Relaxed structures from a DFT study of these cases:
- an O vacancy with added 2 H near the interface of orthorhombic Hf0.5Zr0.5O2(100) on amorphous SiO2
- an O vacancy near the interface of orthorhombic Hf0.5Zr0.5O2(100) on amorphous SiO2

They can include metastable forms and reference structures, such as a clean host or a free molecule. Learned potentials proposed many of the starting structures, and made any amorphous part.

A periodic cell (H2Hf25O173Si37Zr25, charge +2), relaxed in r2SCAN:
262
Lattice="11.3069 0 0 0.0483 11.343 0 0 0 25.8547" pbc="T T T"
O 9.681 7.986 0.002
O 11.182 10.276 0.039
O 6.728 1.063 0.166
O 2.869 6.005 0.156
O 4.942 7.649 0.219
O 9.303 1.875 0.294
O 0.335 6.771 0.315
O 7.26 8.833 0.261
O 4.865 4.096 0.414
O 2.445 10.912 0.376
Zr 2.432 1.836 0.942
Zr 9.115 4.112 0.936
Hf 1.09 4.963 0.92
Hf 3.55 9.276 1.025
Zr 11.291 8.601 1.177
Zr 4.644 5.835 1.274
Zr 6.83 10.688 1.269
Hf 10.47 0.605 1.433
Hf 5.918 2.767 1.362
Hf 8.231 7.391 1.394
O 4.256 1.584 1.793
O 10.92 3.682 1.829
O 8.797 10.729 1.753
O 6.594 6.184 1.856
O 1.86 8.442 1.882
O 7.696 3.317 2.437
O 5.331 10.09 2.425
O 0.94 1.085 2.47
O 2.037 3.406 2.45
O 8.901 5.603 2.586
O 9.914 7.923 2.557
O 3.227 5.585 2.665
O 4.168 7.921 2.654
O 11.044 10.228 2.692
O 6.497 1.02 2.755
O 0.711 6.122 2.94
O 5.298 4.009 3.023
O 7.488 8.657 2.985
O 9.793 1.61 3.122
O 3.017 10.726 3.06
Zr 4.604 0.507 3.618
Zr 0.27 2.848 3.606
Zr 7.062 5.109 3.638
Zr 2.426 7.327 3.6
Zr 9.267 9.697 3.708
Hf 7.957 1.814 4.015
Hf 3.435 4.073 4.008
Hf 10.312 6.299 3.998
Hf 5.647 8.592 3.958
Hf 1.26 10.882 3.982
O 3.502 1.979 4.488
O 10.342 4.237 4.526
O 5.822 6.53 4.475
O 1.246 8.79 4.51
O 8.092 11.097 4.547
O 0.517 1.281 5.051
O 7.305 3.555 5.074
O 2.76 5.809 5.122
O 9.577 8.09 5.059
O 5.069 10.34 5.069
O 1.683 3.551 5.243
O 8.473 5.83 5.223
O 3.941 8.086 5.271
O 10.708 10.384 5.283
O 6.179 1.297 5.351
O 4.688 4.246 5.73
O 0.184 6.519 5.726
O 6.961 8.813 5.701
O 9.173 2.015 5.778
O 2.469 11.073 5.752
Zr 2.318 1.797 6.284
Zr 9.122 4.085 6.284
Zr 4.588 6.34 6.262
Zr 0.078 8.629 6.255
Zr 6.861 10.892 6.283
Hf 10.381 0.635 6.603
Hf 1.37 5.129 6.635
Hf 8.137 7.422 6.573
Hf 3.664 9.677 6.62
Hf 5.875 2.884 6.66
O 6.447 6.227 7.113
O 4.146 1.742 7.245
O 10.957 3.972 7.19
O 1.928 8.571 7.153
O 8.684 10.847 7.197
O 0.831 1.131 7.625
O 7.638 3.441 7.737
O 3.149 5.652 7.689
O 9.891 7.966 7.657
O 5.426 10.24 7.741
O 11.045 10.213 7.843
O 8.811 5.692 7.857
O 4.286 7.981 7.875
O 6.539 1.163 7.999
O 2.001 3.389 7.956
O 0.758 6.279 8.341
O 5.259 3.972 8.434
O 7.522 8.555 8.352
O 3.081 10.824 8.406
O 9.779 1.762 8.459
Zr 2.494 7.419 8.848
Zr 6.965 5.235 8.897
Zr 9.214 9.752 8.873
Zr 4.754 0.647 8.974
Zr 0.18 2.905 8.957
Hf 1.222 10.857 9.123
Hf 10.229 6.449 9.184
Hf 7.94 1.946 9.345
Hf 3.439 4.046 9.321
Hf 5.715 8.709 9.282
O 5.709 6.644 9.679
O 1.25 8.794 9.708
O 10.379 4.419 9.89
O 3.557 1.97 10.038
O 8.29 11.289 10.007
O 0.643 1.226 10.143
O 2.747 5.812 10.241
O 9.652 8.184 10.263
O 7.316 3.718 10.424
O 8.434 6.007 10.41
O 5.001 10.444 10.436
O 10.714 10.409 10.375
O 3.856 8.199 10.547
O 6.206 1.445 10.638
O 1.622 3.536 10.647
O 7.028 9.004 10.932
O 0.139 6.669 11.035
O 4.685 4.317 11.055
O 2.226 10.835 11.137
O 9.177 2.235 11.168
Zr 4.487 6.388 11.43
Zr 0.136 8.763 11.423
Zr 2.182 1.591 11.523
Zr 9.041 4.312 11.524
Hf 10.026 0.466 11.681
Zr 6.825 10.994 11.708
Hf 1.229 5.256 11.829
Hf 8.246 7.59 11.83
Hf 3.624 9.644 12.029
Hf 5.928 3.065 12.096
O 6.403 6.43 12.148
H 1.981 8.469 12.248
O 10.871 4.019 12.547
O 0.282 1.498 12.648
O 8.528 11.142 12.648
O 2.986 5.891 12.792
O 9.902 8.229 12.857
O 3.443 0.852 13.009
O 8.781 5.855 13.009
O 11.046 10.338 12.962
O 6.104 1.29 13.143
O 4.622 7.827 13.116
O 7.434 3.865 13.236
O 5.227 10.391 13.154
O 1.898 3.285 13.286
Si 0.277 2.895 13.447
O 4.507 3.374 13.541
O 7.3 8.356 13.508
Si 6.108 7.315 13.553
Si 4.835 0.525 13.813
O 0.808 5.92 13.757
Si 10.33 9.298 14.017
Si 7.798 5.21 14.163
O 2.615 9.912 14.165
H 2.324 10.835 14.24
Si 2.294 6.137 14.299
Si 3.17 3.504 14.398
O 6.469 6.097 14.604
O 0.307 8.655 14.771
O 11.038 2.696 14.898
O 2.922 4.912 15.145
O 2.612 7.491 15.115
O 9.223 9.62 15.135
Si 1.824 8.881 15.229
O 4.759 0.677 15.431
O 2.864 2.349 15.49
O 8.666 5.015 15.499
O 0.411 0.29 15.967
Si 11.079 1.762 16.221
Si 4.111 1.847 16.402
O 9.53 7.364 16.443
O 5.062 3.167 16.533
O 9.535 1.529 16.62
Si 9.209 8.948 16.639
Si 9.413 5.775 16.74
O 1.772 9.539 16.699
O 10.808 5 17.028
Si 0.544 10.51 17.173
O 0.566 2.63 17.323
O 7.509 3.058 17.295
O 7.788 9.154 17.423
O 10.46 9.69 17.383
Si 6.06 3.581 17.752
O 3.678 1.399 17.894
Si 8.703 2.152 17.863
Si 11.091 3.813 18.12
O 6.121 5.155 18.142
O 8.658 5.577 18.133
O 0.823 0.001 18.509
O 8.068 0.933 18.69
O 9.741 3.089 18.693
Si 7.078 8.915 18.903
O 5.577 2.741 19.043
Si 7.349 5.809 19.022
O 5.465 9.063 19.181
O 0.676 4.34 19.325
O 7.318 7.382 19.297
Si 4.27 1.848 19.366
O 1.296 6.905 19.685
O 7.805 9.947 19.909
Si 8.446 0.057 19.991
Si 0.319 10.95 19.99
O 0.565 9.373 20.057
O 10.073 11.251 20.084
O 4.731 0.532 20.151
O 3.304 2.659 20.397
O 7.482 5.056 20.434
Si 1.17 5.44 20.37
O 3.092 8.74 20.42
Si 1.56 8.238 20.576
Si 4.7 8.793 20.613
O 2.633 5.097 20.93
O 0.999 0.439 21.142
O 5.09 4.363 21.198
O 7.978 0.872 21.276
O 5.201 7.434 21.345
Si 3.58 3.91 21.432
Si 4.703 0.153 21.733
Si 6.591 4.609 21.705
O 0.178 5.527 21.651
O 5.089 9.928 21.707
O 1.075 7.944 22.1
O 7.224 3.248 22.277
O 3.271 0.401 22.378
Si 7.24 1.653 22.443
Si 1.703 0.647 22.565
O 5.748 1.051 22.575
O 6.503 5.76 22.846
Si 0.449 6.621 22.821
Si 5.472 7.011 22.888
O 3.395 3.673 23.032
O 1.411 2.127 23.154
O 4.09 6.675 23.649
O 10.397 6.772 23.678
O 6.18 8.21 23.745
O 1.228 10.918 23.677
O 8.1 1.387 23.795
O 1.605 6.195 23.856
Si 2.525 2.847 24.124
Si 2.821 6.931 24.649
O 3.322 1.73 24.968
O 2.65 8.462 25.157
Si 5.886 8.672 25.244
Si 7.928 1.896 25.287
Si 10.187 6.44 25.262
Si 1.137 11.1 25.26
O 1.879 3.579 25.482
O 10.683 4.787 25.514
O 5.211 10.097 25.635
O 7.434 3.4 25.65
O 0.596 1.226 25.794
O 8.64 5.894 25.818

A periodic cell (H2Hf25O173Si37Zr25, charge +2), relaxed in r2SCAN:
262
Lattice="11.3069 0 0 0.0483 11.343 0 0 0 25.8547" pbc="T T T"
O 11.176 10.28 0.034
O 2.863 6.009 0.142
O 6.73 1.068 0.153
O 4.936 7.661 0.216
O 9.303 1.877 0.284
O 0.33 6.771 0.305
O 7.256 8.838 0.251
O 4.87 4.101 0.401
O 2.441 10.916 0.366
Zr 2.432 1.836 0.932
Zr 9.116 4.111 0.925
Hf 1.089 4.965 0.91
Hf 3.547 9.284 1.018
Zr 11.29 8.602 1.164
Hf 5.92 2.769 1.346
Zr 4.641 5.841 1.254
Zr 6.829 10.693 1.254
Hf 10.469 0.606 1.423
Hf 8.228 7.396 1.381
O 8.798 10.73 1.742
O 4.26 1.589 1.779
O 10.919 3.685 1.823
O 6.589 6.193 1.851
O 1.858 8.443 1.872
O 7.696 3.32 2.428
O 2.036 3.406 2.444
O 5.329 10.09 2.406
O 0.938 1.087 2.461
O 9.912 7.925 2.545
O 3.226 5.584 2.643
O 8.897 5.604 2.581
O 6.499 1.024 2.744
O 4.164 7.925 2.656
O 11.045 10.23 2.684
O 0.709 6.125 2.928
O 5.302 4.012 3.012
O 7.488 8.664 2.973
O 3.016 10.732 3.041
O 9.793 1.615 3.115
Zr 4.606 0.509 3.603
Zr 0.268 2.846 3.596
Zr 7.063 5.111 3.626
Zr 2.42 7.325 3.588
Zr 9.266 9.702 3.692
Hf 5.651 8.598 3.946
Hf 7.957 1.819 4.007
Hf 3.441 4.071 3.986
Hf 10.31 6.299 3.986
Hf 1.263 10.886 3.97
O 3.509 1.982 4.472
O 10.349 4.244 4.526
O 5.829 6.533 4.473
O 1.251 8.796 4.498
O 8.098 11.105 4.53
O 0.52 1.281 5.041
O 9.58 8.093 5.047
O 5.077 10.342 5.04
O 7.314 3.562 5.068
O 2.761 5.803 5.095
O 1.691 3.539 5.231
O 8.472 5.835 5.227
O 6.191 1.308 5.345
O 3.951 8.085 5.28
O 10.708 10.392 5.274
O 4.706 4.259 5.713
O 0.191 6.523 5.707
O 6.976 8.819 5.685
O 2.482 11.078 5.739
O 9.176 2.021 5.776
Zr 4.598 6.334 6.24
Zr 0.065 8.641 6.231
Zr 2.335 1.791 6.281
Zr 9.115 4.09 6.288
Zr 6.878 10.901 6.271
Hf 10.394 0.649 6.599
Hf 1.352 5.101 6.59
Hf 8.144 7.432 6.568
Hf 3.677 9.684 6.609
Hf 5.882 2.894 6.656
O 6.432 6.272 7.138
O 1.911 8.583 7.132
O 4.161 1.77 7.218
O 10.957 3.962 7.178
O 8.708 10.852 7.187
O 0.845 1.135 7.613
O 3.131 5.641 7.645
O 7.631 3.469 7.743
O 9.898 7.971 7.653
O 5.428 10.25 7.665
O 11.081 10.209 7.846
O 8.787 5.71 7.868
O 4.257 8.006 7.916
O 6.567 1.175 7.991
O 2.01 3.398 7.964
O 0.727 6.266 8.305
O 7.542 8.598 8.341
O 5.25 4.003 8.445
O 3.105 10.848 8.405
O 9.801 1.769 8.459
Zr 2.437 7.346 8.728
Zr 6.928 5.273 8.923
Zr 9.249 9.771 8.869
Zr 4.785 0.676 8.969
Zr 0.2 2.912 8.961
Hf 1.26 10.862 9.133
Hf 10.199 6.452 9.196
Hf 7.958 1.971 9.346
Hf 5.759 8.765 9.261
Hf 3.433 4.062 9.36
O 5.661 6.71 9.727
O 1.403 8.793 9.778
O 10.371 4.425 9.879
O 8.345 11.308 10.011
O 0.728 1.239 10.118
O 3.599 2 10.076
O 2.768 5.878 10.243
O 9.668 8.2 10.265
O 5.221 10.508 10.271
O 7.324 3.749 10.419
O 8.424 6.03 10.422
O 10.768 10.41 10.363
H 2.937 8.771 10.464
O 6.242 1.494 10.634
O 1.644 3.568 10.649
O 3.822 8.395 10.722
O 0.137 6.665 11.031
O 7.051 8.982 10.953
O 4.69 4.384 11.084
O 9.179 2.24 11.167
O 2.258 10.829 11.201
Zr 2.217 1.551 11.549
Zr 9.048 4.315 11.528
Zr 4.467 6.437 11.488
Zr 0.127 8.767 11.45
Hf 10 0.446 11.669
Zr 6.815 10.993 11.681
Hf 1.222 5.263 11.849
Hf 8.247 7.595 11.87
Hf 5.939 3.077 12.078
O 6.378 6.44 12.185
H 1.903 8.458 12.355
O 10.881 3.997 12.527
O 0.278 1.476 12.601
Hf 3.47 9.776 12.591
O 8.527 11.109 12.634
O 2.959 5.926 12.828
O 9.924 8.205 12.88
O 3.529 0.694 13.009
O 8.782 5.837 13.019
O 11.031 10.318 12.952
O 6.157 1.308 13.124
O 7.435 3.854 13.236
O 4.622 7.828 13.234
O 5.356 10.382 13.25
O 1.905 3.217 13.277
Si 0.275 2.857 13.422
O 4.479 3.284 13.508
Si 6.114 7.3 13.616
O 7.327 8.316 13.562
O 0.786 5.841 13.788
Si 4.942 0.538 13.867
Si 10.344 9.289 14.044
Si 7.808 5.186 14.18
O 2.664 9.808 14.336
Si 3.163 3.441 14.397
Si 2.256 6.096 14.362
O 6.477 6.059 14.635
O 0.301 8.659 14.815
O 11.033 2.656 14.868
O 2.926 4.846 15.137
O 9.21 9.62 15.134
O 2.505 7.384 15.28
Si 1.82 8.852 15.327
O 4.866 0.722 15.471
O 2.878 2.288 15.489
O 8.682 4.986 15.509
O 0.35 0.255 15.986
Si 11.059 1.74 16.207
Si 4.125 1.845 16.428
O 9.494 7.359 16.438
O 9.504 1.563 16.588
O 5.03 3.197 16.568
Si 9.167 8.944 16.636
Si 9.409 5.773 16.748
O 1.697 9.485 16.813
O 10.812 5.013 17.036
Si 0.482 10.495 17.204
O 0.555 2.628 17.29
O 7.488 3.062 17.314
O 7.732 9.136 17.403
O 10.383 9.692 17.421
Si 6.045 3.594 17.778
O 3.687 1.388 17.915
Si 8.697 2.159 17.855
Si 11.094 3.805 18.106
O 8.651 5.572 18.141
O 6.112 5.166 18.17
O 0.723 0.035 18.522
O 8.1 0.918 18.674
O 9.742 3.089 18.684
Si 7.049 8.909 18.893
Si 7.351 5.812 19.038
O 5.576 2.744 19.067
O 5.437 9.045 19.176
O 0.683 4.321 19.316
O 7.32 7.385 19.311
Si 4.271 1.845 19.385
O 1.271 6.898 19.674
O 7.767 9.951 19.892
Si 8.422 0.051 19.995
O 0.563 9.379 20.042
Si 0.282 10.952 20.009
O 4.738 0.534 20.173
O 10.037 11.217 20.19
O 3.301 2.659 20.411
Si 1.159 5.432 20.357
O 3.077 8.721 20.424
O 7.486 5.056 20.451
Si 1.54 8.232 20.561
Si 4.682 8.78 20.611
O 2.623 5.102 20.926
O 0.994 0.445 21.139
O 7.91 0.89 21.247
O 5.079 4.385 21.196
O 5.196 7.425 21.34
Si 3.573 3.921 21.43
O 0.167 5.514 21.641
Si 4.695 0.14 21.75
Si 6.579 4.613 21.712
O 5.071 9.913 21.709
O 1.047 7.941 22.084
O 7.185 3.247 22.297
O 3.26 0.391 22.387
Si 7.212 1.651 22.447
Si 1.693 0.648 22.561
O 5.731 1.028 22.616
Si 0.434 6.615 22.806
O 6.495 5.761 22.857
Si 5.465 7.013 22.884
O 3.39 3.684 23.033
O 1.408 2.13 23.153
O 4.082 6.685 23.646
O 10.384 6.763 23.667
O 6.175 8.214 23.738
O 1.212 10.919 23.67
O 8.105 1.384 23.781
O 1.594 6.201 23.844
Si 2.524 2.851 24.118
Si 2.808 6.939 24.637
O 3.324 1.735 24.963
O 2.639 8.468 25.152
Si 5.881 8.68 25.234
Si 7.931 1.897 25.272
Si 10.182 6.439 25.251
Si 1.131 11.103 25.251
O 1.878 3.579 25.479
O 10.68 4.786 25.506
O 7.438 3.4 25.638
O 5.208 10.106 25.624
O 0.593 1.229 25.787
O 8.638 5.895 25.814
O 9.677 7.988 25.845

A periodic cell (H2Hf25O173Si37Zr25, charge +2), relaxed in r2SCAN:
262
Lattice="11.3069 0 0 0.0483 11.343 0 0 0 25.8547" pbc="T T T"
O 11.179 10.283 0.03
O 6.729 1.069 0.157
O 2.865 6.01 0.156
O 4.936 7.658 0.218
O 9.302 1.883 0.292
O 0.328 6.773 0.314
O 7.255 8.837 0.253
O 4.865 4.101 0.409
O 2.442 10.917 0.37
Zr 2.432 1.84 0.934
Zr 9.114 4.116 0.931
Hf 1.087 4.965 0.911
Hf 3.546 9.282 1.02
Zr 11.29 8.608 1.166
Zr 4.642 5.84 1.265
Zr 6.828 10.693 1.258
Hf 10.47 0.61 1.425
Hf 5.919 2.771 1.354
Hf 8.228 7.398 1.387
O 8.797 10.732 1.744
O 4.257 1.589 1.784
O 10.918 3.688 1.826
O 6.59 6.193 1.855
O 1.857 8.444 1.877
O 7.696 3.322 2.433
O 2.037 3.411 2.446
O 5.33 10.093 2.414
O 0.938 1.091 2.464
O 9.914 7.928 2.549
O 8.897 5.608 2.584
O 6.497 1.026 2.747
O 3.23 5.589 2.658
O 4.164 7.928 2.658
O 11.045 10.233 2.684
O 0.711 6.124 2.936
O 5.3 4.012 3.019
O 7.488 8.664 2.978
O 3.016 10.732 3.049
O 9.792 1.615 3.118
Zr 4.605 0.511 3.608
Zr 0.269 2.851 3.6
Zr 7.06 5.113 3.633
Zr 2.421 7.328 3.593
Zr 9.267 9.705 3.696
Hf 7.956 1.822 4.009
Hf 3.436 4.075 3.999
Hf 10.311 6.301 3.99
Hf 5.649 8.597 3.952
Hf 1.261 10.888 3.973
O 3.506 1.983 4.481
O 10.342 4.243 4.526
O 5.827 6.534 4.479
O 1.249 8.797 4.503
O 8.093 11.105 4.533
O 0.518 1.284 5.045
O 7.306 3.562 5.072
O 2.758 5.81 5.109
O 9.578 8.095 5.05
O 5.072 10.343 5.051
O 1.685 3.548 5.237
O 8.47 5.835 5.226
O 6.182 1.308 5.346
O 3.949 8.087 5.282
O 10.706 10.392 5.272
O 4.694 4.257 5.725
O 0.183 6.524 5.716
O 6.971 8.82 5.691
O 2.474 11.078 5.744
O 9.171 2.021 5.777
Zr 0.071 8.639 6.239
Zr 2.328 1.796 6.285
Zr 9.116 4.088 6.286
Zr 4.587 6.339 6.256
Zr 6.869 10.903 6.271
Hf 10.392 0.646 6.596
Hf 1.358 5.12 6.613
Hf 8.144 7.428 6.562
Hf 3.67 9.685 6.614
Hf 5.871 2.888 6.663
O 6.433 6.27 7.141
O 1.922 8.573 7.136
O 4.15 1.76 7.24
O 10.953 3.967 7.183
O 8.697 10.855 7.184
O 0.838 1.137 7.622
O 7.625 3.463 7.744
O 3.133 5.659 7.666
O 9.89 7.973 7.653
O 5.428 10.251 7.693
O 11.066 10.219 7.832
O 8.793 5.705 7.862
O 4.269 8.008 7.914
O 6.545 1.172 7.995
O 2.002 3.398 7.956
O 0.738 6.267 8.324
O 7.533 8.595 8.338
O 5.249 4.007 8.442
O 3.088 10.83 8.402
O 9.784 1.764 8.458
Zr 2.461 7.395 8.789
Zr 6.94 5.259 8.911
Zr 9.242 9.773 8.859
Zr 4.768 0.641 8.985
Zr 0.187 2.903 8.957
Hf 1.245 10.846 9.136
Hf 10.214 6.448 9.188
Hf 7.943 1.955 9.341
Hf 3.425 4.045 9.337
Hf 5.768 8.745 9.254
O 5.661 6.704 9.724
O 1.236 8.772 9.707
O 10.367 4.415 9.881
O 3.567 1.974 10.05
O 8.293 11.291 9.99
O 0.675 1.226 10.133
O 2.749 5.819 10.24
O 9.644 8.191 10.262
O 5.118 10.438 10.346
O 7.312 3.729 10.421
O 8.42 6.013 10.413
O 10.718 10.42 10.356
O 6.21 1.458 10.634
O 1.624 3.535 10.647
O 3.667 8.224 10.667
O 7.044 8.972 10.946
O 0.118 6.65 11.04
O 4.686 4.329 11.076
H 2.748 8.238 11.093
O 9.162 2.228 11.169
O 2.231 10.833 11.168
Zr 0.084 8.764 11.419
Zr 2.193 1.556 11.532
Zr 9.043 4.307 11.525
Zr 4.495 6.364 11.477
Hf 10.017 0.457 11.678
Zr 6.827 10.975 11.681
Hf 1.214 5.244 11.838
Hf 8.247 7.579 11.86
Hf 5.949 3.052 12.083
O 6.399 6.409 12.18
H 1.941 8.432 12.209
O 10.873 3.985 12.532
Hf 3.535 9.818 12.47
O 0.277 1.473 12.633
O 8.534 11.101 12.626
O 2.955 5.926 12.806
O 9.91 8.202 12.875
O 11.034 10.312 12.936
O 3.563 0.699 12.952
O 8.788 5.831 13.015
O 6.185 1.301 13.139
O 7.437 3.852 13.239
O 4.636 7.829 13.164
O 1.905 3.221 13.275
O 5.37 10.382 13.259
Si 0.275 2.862 13.442
O 4.487 3.277 13.512
O 7.325 8.316 13.545
Si 6.114 7.298 13.594
O 0.79 5.835 13.78
Si 4.951 0.54 13.859
Si 10.353 9.283 14.031
Si 7.807 5.189 14.175
O 2.667 9.793 14.192
Si 2.264 6.096 14.341
Si 3.167 3.444 14.392
O 6.474 6.065 14.627
O 0.328 8.647 14.768
O 11.036 2.673 14.892
O 2.938 4.853 15.125
O 9.239 9.618 15.14
O 2.543 7.399 15.226
Si 1.858 8.867 15.239
O 4.851 0.726 15.461
O 2.869 2.293 15.485
O 8.68 4.995 15.505
O 0.362 0.27 15.983
Si 11.054 1.743 16.223
Si 4.12 1.853 16.421
O 9.525 7.356 16.433
O 9.499 1.551 16.604
O 5.022 3.209 16.555
Si 9.214 8.942 16.643
Si 9.417 5.772 16.744
O 1.768 9.515 16.719
O 10.81 4.998 17.037
Si 0.547 10.489 17.175
O 0.543 2.613 17.324
O 7.481 3.079 17.287
O 7.788 9.143 17.424
O 10.458 9.671 17.404
Si 6.04 3.613 17.761
O 3.691 1.395 17.908
Si 8.673 2.168 17.851
Si 11.077 3.801 18.121
O 8.653 5.585 18.136
O 6.114 5.185 18.156
O 0.886 11.321 18.513
O 8.036 0.95 18.679
O 9.716 3.095 18.688
Si 7.078 8.918 18.905
Si 7.353 5.822 19.033
O 5.571 2.768 19.053
O 5.462 9.055 19.176
O 0.661 4.322 19.332
O 7.333 7.392 19.325
Si 4.278 1.856 19.376
O 1.261 6.9 19.681
O 7.791 9.966 19.905
Si 8.436 0.075 19.976
Si 0.308 10.951 19.984
O 0.533 9.372 20.091
O 10.064 11.275 20.051
O 4.758 0.548 20.161
O 3.301 2.662 20.402
O 7.481 5.053 20.439
Si 1.151 5.434 20.366
O 3.075 8.728 20.391
Si 1.542 8.232 20.569
Si 4.681 8.785 20.598
O 2.618 5.101 20.924
O 0.981 0.445 21.14
O 5.076 4.387 21.194
O 7.982 0.89 21.268
O 5.183 7.429 21.338
Si 3.57 3.921 21.427
Si 4.702 0.148 21.736
Si 6.578 4.613 21.704
O 0.166 5.517 21.655
O 5.055 9.918 21.7
O 1.089 7.927 22.101
O 7.188 3.245 22.283
O 3.266 0.42 22.367
Si 7.236 1.65 22.442
Si 1.696 0.654 22.555
O 5.76 1.015 22.596
O 6.495 5.765 22.845
Si 0.446 6.612 22.819
Si 5.46 7.014 22.881
O 3.389 3.681 23.029
O 1.403 2.133 23.151
O 4.081 6.679 23.649
O 10.394 6.775 23.675
O 6.169 8.215 23.737
O 1.231 10.922 23.67
O 8.112 1.396 23.789
O 1.596 6.185 23.863
Si 2.521 2.852 24.117
Si 2.812 6.934 24.645
O 3.319 1.735 24.962
O 2.64 8.465 25.155
Si 5.88 8.678 25.236
Si 7.93 1.903 25.28
Si 10.182 6.445 25.256
Si 1.137 11.106 25.251
O 1.877 3.582 25.478
O 10.678 4.79 25.508
O 7.434 3.405 25.646
O 5.207 10.104 25.628
O 0.595 1.231 25.788
O 8.637 5.899 25.817
O 9.677 7.992 25.85
